Relaxed structures from a DFT study of an adlayer of OH on Si-terminated IrSi(011) (axes b < a < c)

They can include metastable forms and reference structures, such as a clean host or a free molecule. Learned potentials proposed many of the starting structures, and made any amorphous part.

A slab (H10Ir48O10Si48), relaxed in rev-vdW-DF2 with the first 48 atoms held:
116
Lattice="13.176 0 0 -5.5698 11.9409 0 0 0 25" pbc="T T F"
Si 6.923 2.416 6
Si -0.296 2.818 6
Si 2.237 5.401 6
Si 8.194 5.803 6
Si -2.449 8.386 6
Si 3.507 8.788 6
Si 6.04 11.371 6
Si -1.179 11.774 6
Ir 0.398 0.6 6.788
Ir 4.62 2.107 6.788
Ir 8.888 3.585 6.788
Ir -0.066 5.092 6.788
Ir 4.201 6.571 6.788
Ir 8.423 8.078 6.788
Ir -0.485 9.556 6.788
Ir 3.737 11.063 6.788
Ir 6.696 0.194 7.05
Ir 10.963 1.672 7.05
Ir 2.009 3.179 7.05
Ir 6.277 4.657 7.05
Ir -2.677 6.164 7.05
Ir 1.59 7.643 7.05
Ir 5.812 9.15 7.05
Ir -3.096 10.628 7.05
Si 2.703 0.961 7.837
Si 8.66 1.364 7.837
Si 11.193 3.947 7.837
Si 3.973 4.349 7.837
Si 6.506 6.932 7.837
Si -0.713 7.334 7.837
Si 1.82 9.917 7.837
Si 7.777 10.319 7.837
Si 12.434 0.724 8.916
Si 5.215 1.126 8.916
Si 7.747 3.709 8.916
Si 0.528 4.111 8.916
Si 3.061 6.694 8.916
Si 9.018 7.096 8.916
Si -1.625 9.68 8.916
Si 4.331 10.082 8.916
Ir 10.131 0.415 9.704
Ir 1.222 1.894 9.704
Ir 5.444 3.401 9.704
Ir 9.712 4.879 9.704
Ir 0.758 6.386 9.704
Ir 5.025 7.864 9.704
Ir -3.929 9.371 9.704
Ir 0.339 10.849 9.704
Ir 7.506 1.501 9.879
Ir 2.814 4.484 9.883
Ir 7.115 5.942 9.879
Ir -1.867 7.472 9.879
Ir 6.617 10.455 9.883
Ir -2.258 11.913 9.879
Ir -1.37 2.973 9.952
Ir 2.433 8.943 9.952
Si 3.496 2.271 10.693
Si 9.51 2.632 10.721
Si -1.179 5.267 10.708
Si 4.82 5.634 10.675
Si 7.299 8.242 10.693
Si 0.137 8.602 10.72
Si 2.624 11.237 10.708
Si -4.553 11.604 10.675
Si 0.101 2.12 11.918
Si 6.058 2.466 11.921
Si 8.568 5.037 11.921
Si 1.378 5.46 11.87
Si 3.904 8.091 11.918
Si -3.315 8.437 11.921
Si -0.805 11.008 11.921
Si 5.181 11.431 11.87
Ir 6.774 0.224 12.43
Ir -2.598 6.194 12.429
Ir 10.989 1.809 12.507
Ir 2.139 3.25 12.487
Ir 6.244 4.793 12.462
Ir 1.617 7.78 12.507
Ir 5.942 9.22 12.488
Ir -3.129 10.764 12.462
Ir 4.121 1.297 12.701
Ir 8.347 2.754 12.721
Ir 3.667 5.818 12.674
Ir 7.924 7.268 12.701
Ir -1.026 8.725 12.721
Ir 7.471 11.788 12.675
Ir -0.54 4.369 12.755
Ir 3.263 10.339 12.755
Si 1.835 0.994 13.583
Si 4.343 3.588 13.582
Si 10.272 3.98 13.607
Si 5.638 6.965 13.583
Si 8.146 9.558 13.582
Si 0.899 9.95 13.607
Si 8.751 0.568 13.922
Si -0.622 6.538 13.922
O 10.388 0.957 14.493
O 1.015 6.928 14.493
H 10.944 0.164 14.648
H 1.571 6.134 14.648
O 1.838 1.103 15.246
O 4.461 3.666 15.243
O 10.225 4.126 15.247
O 5.641 7.072 15.246
O 8.264 9.636 15.243
O 0.852 10.096 15.247
O 8.028 0.479 15.447
O -1.345 6.449 15.447
H 10.72 4.917 15.57
H 1.347 10.887 15.57
H 1.496 0.306 15.694
H 4.012 2.937 15.711
H 5.3 6.274 15.693
H 7.814 8.907 15.711
H 8.538 0.895 16.165
H -0.836 6.865 16.165

A slab (H10Ir48O10Si48), relaxed in rev-vdW-DF2 with the first 48 atoms held:
116
Lattice="13.176 0 0 -5.5698 11.9409 0 0 0 25" pbc="T T F"
Si 6.923 2.416 6
Si -0.296 2.818 6
Si 2.237 5.401 6
Si 8.194 5.803 6
Si -2.449 8.386 6
Si 3.507 8.788 6
Si 6.04 11.371 6
Si -1.179 11.774 6
Ir 0.398 0.6 6.788
Ir 4.62 2.107 6.788
Ir 8.888 3.585 6.788
Ir -0.066 5.092 6.788
Ir 4.201 6.571 6.788
Ir 8.423 8.078 6.788
Ir -0.485 9.556 6.788
Ir 3.737 11.063 6.788
Ir 6.696 0.194 7.05
Ir 10.963 1.672 7.05
Ir 2.009 3.179 7.05
Ir 6.277 4.657 7.05
Ir -2.677 6.164 7.05
Ir 1.59 7.643 7.05
Ir 5.812 9.15 7.05
Ir -3.096 10.628 7.05
Si 2.703 0.961 7.837
Si 8.66 1.364 7.837
Si 11.193 3.947 7.837
Si 3.973 4.349 7.837
Si 6.506 6.932 7.837
Si -0.713 7.334 7.837
Si 1.82 9.917 7.837
Si 7.777 10.319 7.837
Si 12.434 0.724 8.916
Si 5.215 1.126 8.916
Si 7.747 3.709 8.916
Si 0.528 4.111 8.916
Si 3.061 6.694 8.916
Si 9.018 7.096 8.916
Si -1.625 9.68 8.916
Si 4.331 10.082 8.916
Ir 10.131 0.415 9.704
Ir 1.222 1.894 9.704
Ir 5.444 3.401 9.704
Ir 9.712 4.879 9.704
Ir 0.758 6.386 9.704
Ir 5.025 7.864 9.704
Ir -3.929 9.371 9.704
Ir 0.339 10.849 9.704
Ir 7.505 1.498 9.88
Ir 2.813 4.484 9.881
Ir 7.113 5.941 9.881
Ir -1.869 7.468 9.88
Ir 2.436 8.946 9.948
Ir 6.616 10.454 9.88
Ir -2.261 11.912 9.882
Ir -1.368 2.974 9.95
Si 3.498 2.268 10.692
Si 9.511 2.634 10.707
Si -1.181 5.27 10.711
Si 4.817 5.632 10.685
Si 7.301 8.239 10.694
Si 0.133 8.607 10.703
Si 2.622 11.241 10.706
Si -4.56 11.604 10.687
Si 0.104 2.115 11.915
Si 6.05 2.459 11.92
Si 8.562 5.039 11.915
Si 1.383 5.46 11.882
Si 3.91 8.084 11.914
Si -3.321 8.43 11.923
Si -0.819 11.001 11.913
Si 5.188 11.436 11.88
Ir 6.764 0.21 12.443
Ir 10.986 1.816 12.498
Ir 2.148 3.245 12.478
Ir 6.239 4.788 12.475
Ir -2.594 6.186 12.452
Ir 1.613 7.78 12.474
Ir 5.95 9.219 12.479
Ir -3.137 10.76 12.471
Ir 4.118 1.287 12.704
Ir 8.335 2.756 12.693
Ir -0.521 4.366 12.748
Ir 3.667 5.819 12.679
Ir 7.922 7.262 12.707
Ir -1.034 8.723 12.701
Ir 3.28 10.337 12.745
Ir 7.469 11.792 12.684
Si 0.91 9.948 13.546
Si 1.836 0.994 13.586
Si 4.344 3.583 13.584
Si 10.27 3.978 13.563
Si 5.638 6.963 13.585
Si 8.146 9.555 13.589
Si 8.762 0.553 13.922
Si -0.607 6.507 13.941
O 10.394 0.929 14.474
O 1.027 6.958 14.483
H 1.039 7.761 15.059
O 1.827 1.129 15.248
H 10.387 1.638 15.157
O 4.45 3.629 15.248
O 10.299 3.946 15.223
O 5.623 7.097 15.245
O 8.261 9.632 15.248
O 0.969 9.813 15.22
O 8.086 0.538 15.472
H 7.169 0.868 15.461
O -1.3 6.325 15.477
H 10.8 4.716 15.587
H 1.591 10.447 15.637
H 1.431 0.364 15.706
H 3.867 2.986 15.694
H 5.244 6.323 15.703
H 7.755 8.943 15.718
H -0.703 6.462 16.233

A slab (H12Ir48O12Si48), relaxed in rev-vdW-DF2 with the first 48 atoms held:
120
Lattice="13.176 0 0 -5.5698 11.9409 0 0 0 25" pbc="T T F"
Si 6.923 2.416 6
Si -0.296 2.818 6
Si 2.237 5.401 6
Si 8.194 5.803 6
Si -2.449 8.386 6
Si 3.507 8.788 6
Si 6.04 11.371 6
Si -1.179 11.774 6
Ir 0.398 0.6 6.788
Ir 4.62 2.107 6.788
Ir 8.888 3.585 6.788
Ir -0.066 5.092 6.788
Ir 4.201 6.571 6.788
Ir 8.423 8.078 6.788
Ir -0.485 9.556 6.788
Ir 3.737 11.063 6.788
Ir 6.696 0.194 7.05
Ir 10.963 1.672 7.05
Ir 2.009 3.179 7.05
Ir 6.277 4.657 7.05
Ir -2.677 6.164 7.05
Ir 1.59 7.643 7.05
Ir 5.812 9.15 7.05
Ir -3.096 10.628 7.05
Si 2.703 0.961 7.837
Si 8.66 1.364 7.837
Si 11.193 3.947 7.837
Si 3.973 4.349 7.837
Si 6.506 6.932 7.837
Si -0.713 7.334 7.837
Si 1.82 9.917 7.837
Si 7.777 10.319 7.837
Si 12.434 0.724 8.916
Si 5.215 1.126 8.916
Si 7.747 3.709 8.916
Si 0.528 4.111 8.916
Si 3.061 6.694 8.916
Si 9.018 7.096 8.916
Si -1.625 9.68 8.916
Si 4.331 10.082 8.916
Ir 10.131 0.415 9.704
Ir 1.222 1.894 9.704
Ir 5.444 3.401 9.704
Ir 9.712 4.879 9.704
Ir 0.758 6.386 9.704
Ir 5.025 7.864 9.704
Ir -3.929 9.371 9.704
Ir 0.339 10.849 9.704
Ir 7.498 1.498 9.901
Ir 2.812 4.472 9.903
Ir 7.122 5.955 9.898
Ir -1.872 7.479 9.886
Ir 2.438 8.94 9.914
Ir 6.627 10.449 9.893
Ir -2.26 11.918 9.935
Ir -1.36 2.996 9.992
Si 3.51 2.266 10.738
Si 9.499 2.636 10.701
Si -1.197 5.307 10.7
Si 4.813 5.626 10.695
Si 7.326 8.227 10.699
Si 0.159 8.613 10.684
Si 2.625 11.231 10.733
Si -4.551 11.593 10.732
Si 0.034 1.955 11.816
Si 5.21 11.359 11.834
Si 6.066 2.454 11.94
Si 8.598 5.079 11.934
Si 1.34 5.383 11.862
Si 3.832 8.034 11.934
Si -3.306 8.394 11.865
Si -0.816 11.114 11.898
Ir 5.902 9.132 12.416
Ir -3.122 10.656 12.422
Ir 6.797 0.191 12.466
Ir 2.066 3.133 12.529
Ir 6.227 4.826 12.478
Ir -2.474 6.19 12.524
Ir 1.494 7.703 12.533
Ir 10.839 1.69 12.555
Ir -0.591 4.096 12.611
Ir -1.018 8.831 12.628
Ir 8.381 2.885 12.687
Ir 3.594 5.76 12.688
Ir 4.158 1.414 12.775
Ir 7.958 7.314 12.758
Ir 3.274 10.265 12.767
Ir 7.485 11.707 12.762
Si 5.576 6.924 13.587
Si 0.945 9.94 13.575
Si 4.303 3.634 13.661
Si 10.312 3.942 13.655
Si -0.44 6.791 13.923
Si 7.939 9.48 13.937
Si 1.285 1.33 14.036
Si 9.643 0.218 14.108
O -0.116 5.118 14.448
O -3.581 9.841 14.42
H 0.809 4.927 14.719
O 2.516 0.567 14.942
H 7.779 1.279 14.869
H -3.497 10.638 15.003
H -0.501 2.267 15.075
O 8.531 0.774 15.239
O 5.559 7.018 15.241
O 0.73 10.012 15.232
O 5.17 11.504 15.234
O 0.397 1.959 15.304
O 4.429 3.645 15.317
O 10.341 3.985 15.312
O 7.192 9.538 15.434
H 6.413 10.152 15.415
O -0.579 7.364 15.473
H 6.085 7.774 15.591
H -0.329 8.301 15.613
H 2.78 1.078 15.732
H 4.82 4.454 15.699
H 10.838 4.726 15.704
H 1.308 10.647 15.696
H 5.053 11.912 16.112

A slab (H12Ir48O12Si48), relaxed in rev-vdW-DF2 with the first 48 atoms held:
120
Lattice="13.176 0 0 -5.5698 11.9409 0 0 0 25" pbc="T T F"
Si 6.923 2.416 6
Si -0.296 2.818 6
Si 2.237 5.401 6
Si 8.194 5.803 6
Si -2.449 8.386 6
Si 3.507 8.788 6
Si 6.04 11.371 6
Si -1.179 11.774 6
Ir 0.398 0.6 6.788
Ir 4.62 2.107 6.788
Ir 8.888 3.585 6.788
Ir -0.066 5.092 6.788
Ir 4.201 6.571 6.788
Ir 8.423 8.078 6.788
Ir -0.485 9.556 6.788
Ir 3.737 11.063 6.788
Ir 6.696 0.194 7.05
Ir 10.963 1.672 7.05
Ir 2.009 3.179 7.05
Ir 6.277 4.657 7.05
Ir -2.677 6.164 7.05
Ir 1.59 7.643 7.05
Ir 5.812 9.15 7.05
Ir -3.096 10.628 7.05
Si 2.703 0.961 7.837
Si 8.66 1.364 7.837
Si 11.193 3.947 7.837
Si 3.973 4.349 7.837
Si 6.506 6.932 7.837
Si -0.713 7.334 7.837
Si 1.82 9.917 7.837
Si 7.777 10.319 7.837
Si 12.434 0.724 8.916
Si 5.215 1.126 8.916
Si 7.747 3.709 8.916
Si 0.528 4.111 8.916
Si 3.061 6.694 8.916
Si 9.018 7.096 8.916
Si -1.625 9.68 8.916
Si 4.331 10.082 8.916
Ir 10.131 0.415 9.704
Ir 1.222 1.894 9.704
Ir 5.444 3.401 9.704
Ir 9.712 4.879 9.704
Ir 0.758 6.386 9.704
Ir 5.025 7.864 9.704
Ir -3.929 9.371 9.704
Ir 0.339 10.849 9.704
Ir 7.499 1.49 9.915
Ir 2.817 4.472 9.893
Ir 7.121 5.95 9.895
Ir -1.871 7.485 9.898
Ir 2.434 8.939 9.937
Ir 6.612 10.433 9.874
Ir -2.271 11.911 9.922
Ir -1.359 2.995 9.995
Si 3.52 2.266 10.702
Si 9.466 2.655 10.733
Si -1.192 5.301 10.697
Si 4.813 5.635 10.707
Si 7.331 8.217 10.693
Si 0.158 8.625 10.705
Si -4.561 11.575 10.678
Si 2.615 11.235 10.781
Si 1.365 5.36 11.834
Si -0.82 11.079 11.81
Si 5.108 11.311 11.825
Si 0.05 1.939 11.865
Si 6.125 2.459 11.95
Si 8.606 5.026 11.931
Si -3.307 8.388 11.897
Si 3.748 8.08 11.975
Ir 5.883 9.094 12.382
Ir 6.698 0.157 12.541
Ir 10.876 1.68 12.49
Ir 2.085 3.139 12.464
Ir 6.236 4.829 12.492
Ir -2.472 6.174 12.518
Ir 1.406 7.555 12.5
Ir -3.109 10.738 12.459
Ir -0.566 4.092 12.615
Ir 4.128 1.337 12.74
Ir 3.614 5.761 12.706
Ir 7.954 7.279 12.749
Ir -1.009 8.859 12.666
Ir 7.416 11.647 12.656
Ir 8.428 2.872 12.784
Ir 3.235 10.394 12.846
Si 1.773 0.935 13.553
Si 4.333 3.584 13.601
Si 5.559 6.935 13.594
Si 10.374 3.931 13.675
Si -0.466 6.756 13.921
Si 7.82 9.452 13.925
Si 0.475 10.304 13.996
Si 9.626 0.369 14.068
O -0.056 5.1 14.462
O -3.72 9.844 14.462
H 0.906 4.973 14.618
O 1.874 9.647 14.727
O 8.457 1.35 14.834
H 7.577 0.93 14.947
H 1.883 8.673 14.856
H -3.77 10.566 15.132
O 1.797 0.787 15.227
O 5.525 7.033 15.248
H -1.242 11.127 15.196
O 4.397 3.547 15.265
O 10.405 4.003 15.325
O 4.963 11.661 15.333
O 7.079 9.554 15.432
H 6.303 10.165 15.428
O -0.421 10.633 15.376
O -0.691 7.292 15.485
H 6.032 7.8 15.601
H -0.941 8.229 15.6
H 2.311 1.473 15.693
H 4.829 4.319 15.678
H -2.128 4.631 15.701
H 10.518 0.262 16.143

A slab (H12Ir48O12Si48), relaxed in rev-vdW-DF2 with the first 48 atoms held:
120
Lattice="13.176 0 0 -5.5698 11.9409 0 0 0 25" pbc="T T F"
Si 6.923 2.416 6
Si -0.296 2.818 6
Si 2.237 5.401 6
Si 8.194 5.803 6
Si -2.449 8.386 6
Si 3.507 8.788 6
Si 6.04 11.371 6
Si -1.179 11.774 6
Ir 0.398 0.6 6.788
Ir 4.62 2.107 6.788
Ir 8.888 3.585 6.788
Ir -0.066 5.092 6.788
Ir 4.201 6.571 6.788
Ir 8.423 8.078 6.788
Ir -0.485 9.556 6.788
Ir 3.737 11.063 6.788
Ir 6.696 0.194 7.05
Ir 10.963 1.672 7.05
Ir 2.009 3.179 7.05
Ir 6.277 4.657 7.05
Ir -2.677 6.164 7.05
Ir 1.59 7.643 7.05
Ir 5.812 9.15 7.05
Ir -3.096 10.628 7.05
Si 2.703 0.961 7.837
Si 8.66 1.364 7.837
Si 11.193 3.947 7.837
Si 3.973 4.349 7.837
Si 6.506 6.932 7.837
Si -0.713 7.334 7.837
Si 1.82 9.917 7.837
Si 7.777 10.319 7.837
Si 12.434 0.724 8.916
Si 5.215 1.126 8.916
Si 7.747 3.709 8.916
Si 0.528 4.111 8.916
Si 3.061 6.694 8.916
Si 9.018 7.096 8.916
Si -1.625 9.68 8.916
Si 4.331 10.082 8.916
Ir 10.131 0.415 9.704
Ir 1.222 1.894 9.704
Ir 5.444 3.401 9.704
Ir 9.712 4.879 9.704
Ir 0.758 6.386 9.704
Ir 5.025 7.864 9.704
Ir -3.929 9.371 9.704
Ir 0.339 10.849 9.704
Ir 7.498 1.497 9.896
Ir 2.809 4.488 9.893
Ir 7.115 5.95 9.898
Ir -1.869 7.474 9.88
Ir 6.62 10.445 9.871
Ir -2.263 11.921 9.936
Ir -1.356 3.006 9.976
Ir 2.439 8.952 9.95
Si 3.5 2.284 10.712
Si -1.163 5.286 10.694
Si 4.825 5.626 10.692
Si 7.318 8.223 10.695
Si 0.16 8.6 10.694
Si 2.609 11.258 10.747
Si -4.558 11.592 10.7
Si 9.481 2.643 10.75
Si 5.196 11.415 11.831
Si 0.084 2.061 11.909
Si 6.112 2.476 11.937
Si 8.49 4.973 11.914
Si 1.343 5.452 11.884
Si 3.871 8.076 11.894
Si -3.354 8.411 11.863
Si -0.81 11.076 11.88
Ir -2.687 6.132 12.352
Ir 5.891 9.193 12.384
Ir 6.726 0.185 12.487
Ir 10.921 1.749 12.546
Ir 2.113 3.232 12.497
Ir 6.198 4.826 12.524
Ir 1.605 7.775 12.508
Ir -3.092 10.73 12.47
Ir -1.04 8.782 12.636
Ir 4.131 1.346 12.734
Ir -0.594 4.234 12.709
Ir 3.635 5.802 12.664
Ir 7.475 11.724 12.701
Ir 8.403 2.823 12.787
Ir 7.902 7.32 12.765
Ir 3.262 10.336 12.78
Si 1.815 0.986 13.569
Si 4.327 3.593 13.622
Si 5.577 6.973 13.6
Si 0.9 9.95 13.577
Si 10.308 3.948 13.673
Si 7.86 9.505 13.912
Si 9.623 0.324 14.019
Si -1.306 6.809 14.086
O -0.319 5.545 14.453
O -3.673 9.807 14.53
O 1.782 7.108 14.657
O 8.451 1.299 14.795
H 1.059 6.405 14.762
H 7.607 0.849 15.008
O 1.814 0.873 15.24
O 5.478 7.127 15.245
H 1.577 7.875 15.24
H -3.704 10.559 15.167
O 4.365 3.549 15.285
O 10.373 4.051 15.323
O 0.884 9.837 15.262
O 4.959 11.616 15.293
H -2.439 8.208 15.396
O 7.082 9.623 15.401
H 6.298 10.226 15.374
O -1.716 7.554 15.515
H 5.997 7.891 15.588
H 0.026 9.544 15.625
H 2.391 1.518 15.691
H 4.756 4.335 15.711
H -2.006 4.512 15.652
H 10.662 0.304 16.027

A slab (H12Ir48O12Si48), relaxed in rev-vdW-DF2 with the first 48 atoms held:
120
Lattice="13.176 0 0 -5.5698 11.9409 0 0 0 25" pbc="T T F"
Si 6.923 2.416 6
Si -0.296 2.818 6
Si 2.237 5.401 6
Si 8.194 5.803 6
Si -2.449 8.386 6
Si 3.507 8.788 6
Si 6.04 11.371 6
Si -1.179 11.774 6
Ir 0.398 0.6 6.788
Ir 4.62 2.107 6.788
Ir 8.888 3.585 6.788
Ir -0.066 5.092 6.788
Ir 4.201 6.571 6.788
Ir 8.423 8.078 6.788
Ir -0.485 9.556 6.788
Ir 3.737 11.063 6.788
Ir 6.696 0.194 7.05
Ir 10.963 1.672 7.05
Ir 2.009 3.179 7.05
Ir 6.277 4.657 7.05
Ir -2.677 6.164 7.05
Ir 1.59 7.643 7.05
Ir 5.812 9.15 7.05
Ir -3.096 10.628 7.05
Si 2.703 0.961 7.837
Si 8.66 1.364 7.837
Si 11.193 3.947 7.837
Si 3.973 4.349 7.837
Si 6.506 6.932 7.837
Si -0.713 7.334 7.837
Si 1.82 9.917 7.837
Si 7.777 10.319 7.837
Si 12.434 0.724 8.916
Si 5.215 1.126 8.916
Si 7.747 3.709 8.916
Si 0.528 4.111 8.916
Si 3.061 6.694 8.916
Si 9.018 7.096 8.916
Si -1.625 9.68 8.916
Si 4.331 10.082 8.916
Ir 10.131 0.415 9.704
Ir 1.222 1.894 9.704
Ir 5.444 3.401 9.704
Ir 9.712 4.879 9.704
Ir 0.758 6.386 9.704
Ir 5.025 7.864 9.704
Ir -3.929 9.371 9.704
Ir 0.339 10.849 9.704
Ir 7.493 1.488 9.91
Ir 2.815 4.473 9.891
Ir 7.12 5.949 9.895
Ir -1.869 7.484 9.901
Ir 6.612 10.431 9.876
Ir -2.267 11.912 9.924
Ir -1.356 2.997 9.986
Ir 2.438 8.949 9.95
Si 3.516 2.268 10.699
Si 9.477 2.651 10.699
Si -1.19 5.298 10.696
Si 4.811 5.636 10.705
Si 7.332 8.216 10.692
Si 0.158 8.622 10.712
Si -4.557 11.573 10.676
Si 2.604 11.245 10.792
Si 1.354 5.359 11.841
Si -0.809 11.082 11.817
Si 5.117 11.298 11.817
Si 0.049 1.932 11.863
Si 6.101 2.458 11.946
Si 8.592 5.02 11.927
Si -3.305 8.38 11.895
Si 3.744 8.077 11.979
Ir 5.882 9.085 12.386
Ir 10.876 1.669 12.463
Ir 2.08 3.135 12.461
Ir 6.229 4.824 12.488
Ir -2.486 6.155 12.513
Ir 1.398 7.556 12.513
Ir -3.105 10.733 12.458
Ir 6.712 0.165 12.56
Ir -0.573 4.083 12.614
Ir 4.122 1.33 12.738
Ir 8.404 2.842 12.723
Ir 3.607 5.757 12.698
Ir 7.952 7.272 12.745
Ir -1.006 8.862 12.676
Ir 7.42 11.637 12.653
Ir 3.245 10.398 12.853
Si 1.766 0.929 13.549
Si 4.321 3.579 13.6
Si 10.348 3.903 13.634
Si 5.554 6.927 13.593
Si -0.517 6.739 13.928
Si 7.83 9.439 13.92
Si 0.488 10.284 13.993
Si 9.671 0.357 14.078
O -0.075 5.093 14.466
O -3.709 9.826 14.454
H 0.889 4.983 14.623
O 1.825 9.481 14.694
O 8.448 1.215 14.888
H -3.741 10.541 15.132
O 1.764 0.814 15.228
O 5.539 7.003 15.249
O 4.379 3.558 15.265
O 10.314 3.885 15.299
H -1.037 11.332 15.293
O 5.107 11.699 15.307
O 7.098 9.526 15.435
H 6.295 10.099 15.418
O -0.336 10.665 15.404
H 8.771 1.871 15.539
O -0.775 7.267 15.488
H 11.349 0.406 15.592
H 6.062 7.758 15.604
H -0.984 8.214 15.596
H 2.06 9.778 15.594
H 2.285 1.506 15.678
H 4.79 4.346 15.667
H 10.865 4.556 15.742

A slab (H16Ir48O16Si48), relaxed in rev-vdW-DF2 with the first 48 atoms held:
128
Lattice="13.176 0 0 -5.5698 11.9409 0 0 0 25" pbc="T T F"
Si 6.923 2.416 6
Si -0.296 2.818 6
Si 2.237 5.401 6
Si 8.194 5.803 6
Si -2.449 8.386 6
Si 3.507 8.788 6
Si 6.04 11.371 6
Si -1.179 11.774 6
Ir 0.398 0.6 6.788
Ir 4.62 2.107 6.788
Ir 8.888 3.585 6.788
Ir -0.066 5.092 6.788
Ir 4.201 6.571 6.788
Ir 8.423 8.078 6.788
Ir -0.485 9.556 6.788
Ir 3.737 11.063 6.788
Ir 6.696 0.194 7.05
Ir 10.963 1.672 7.05
Ir 2.009 3.179 7.05
Ir 6.277 4.657 7.05
Ir -2.677 6.164 7.05
Ir 1.59 7.643 7.05
Ir 5.812 9.15 7.05
Ir -3.096 10.628 7.05
Si 2.703 0.961 7.837
Si 8.66 1.364 7.837
Si 11.193 3.947 7.837
Si 3.973 4.349 7.837
Si 6.506 6.932 7.837
Si -0.713 7.334 7.837
Si 1.82 9.917 7.837
Si 7.777 10.319 7.837
Si 12.434 0.724 8.916
Si 5.215 1.126 8.916
Si 7.747 3.709 8.916
Si 0.528 4.111 8.916
Si 3.061 6.694 8.916
Si 9.018 7.096 8.916
Si -1.625 9.68 8.916
Si 4.331 10.082 8.916
Ir 10.131 0.415 9.704
Ir 1.222 1.894 9.704
Ir 5.444 3.401 9.704
Ir 9.712 4.879 9.704
Ir 0.758 6.386 9.704
Ir 5.025 7.864 9.704
Ir -3.929 9.371 9.704
Ir 0.339 10.849 9.704
Ir 7.489 1.472 9.886
Ir 7.134 5.98 9.94
Ir -1.873 7.464 9.891
Ir 2.405 8.902 9.937
Ir -2.287 11.887 9.928
Ir -1.369 2.975 9.964
Ir 2.852 4.516 9.993
Ir 6.622 10.446 9.963
Si 3.511 2.254 10.646
Si 9.466 2.644 10.656
Si -1.185 5.289 10.691
Si 4.837 5.651 10.717
Si 0.105 8.639 10.738
Si 2.628 11.215 10.673
Si 7.308 8.271 10.778
Si -4.57 11.597 10.783
Si -0.002 1.872 11.813
Si 1.278 5.247 11.827
Si -3.178 8.349 11.84
Si -0.805 10.946 11.819
Si 5.992 2.319 11.864
Si 8.504 4.996 11.904
Si 3.695 7.897 11.895
Si 5.201 11.285 11.901
Ir 10.813 1.678 12.405
Ir 2.026 3.022 12.405
Ir 6.182 4.654 12.426
Ir -2.681 6.023 12.42
Ir 1.392 7.459 12.443
Ir -3.097 10.602 12.427
Ir 6.8 0.146 12.505
Ir 5.667 8.933 12.538
Ir 4.093 1.225 12.619
Ir -0.664 4.043 12.6
Ir 8.262 2.723 12.656
Ir 3.219 10.264 12.652
Ir 3.516 5.564 12.752
Ir 8.011 7.311 12.774
Ir -0.862 8.853 12.814
Ir 7.605 11.767 12.87
Si 5.773 6.679 13.542
Si 8.988 0.543 13.626
Si 4.287 3.375 13.609
Si 10.216 3.837 13.583
Si 1.4 1.42 14.06
Si 0.598 10.399 14.089
Si 0.337 6.715 14.421
O -0.111 5.02 14.503
Si 8.451 8.916 14.473
O -3.235 9.799 14.473
O 5.295 9.312 14.641
O 7.519 10.318 14.656
O -1.19 7.379 14.751
O 1.916 9.663 14.829
H 4.488 9.858 14.758
H 6.52 10.052 14.795
H 0.487 4.371 14.944
O 3.249 5.715 14.894
O 2.607 0.633 15.013
H -3.261 10.605 15.046
O 0.557 2.294 15.241
O 10.195 3.873 15.247
H 4.075 6.132 15.243
O 5.633 6.854 15.2
H -1.1 11.427 15.153
O 9.185 0.514 15.271
O 4.235 3.224 15.264
H 5.428 7.839 15.325
H 1.77 8.781 15.262
O -0.333 10.868 15.384
H 3.099 1.311 15.532
H 2.149 6.541 15.538
H 9.53 1.346 15.648
H 3.846 4.076 15.593
H 10.86 4.474 15.632
H -1.307 7.879 15.582
O 1.252 7.023 15.753
O 8.496 8.151 15.936
H 0.26 1.796 16.023
H 7.891 7.392 16.025
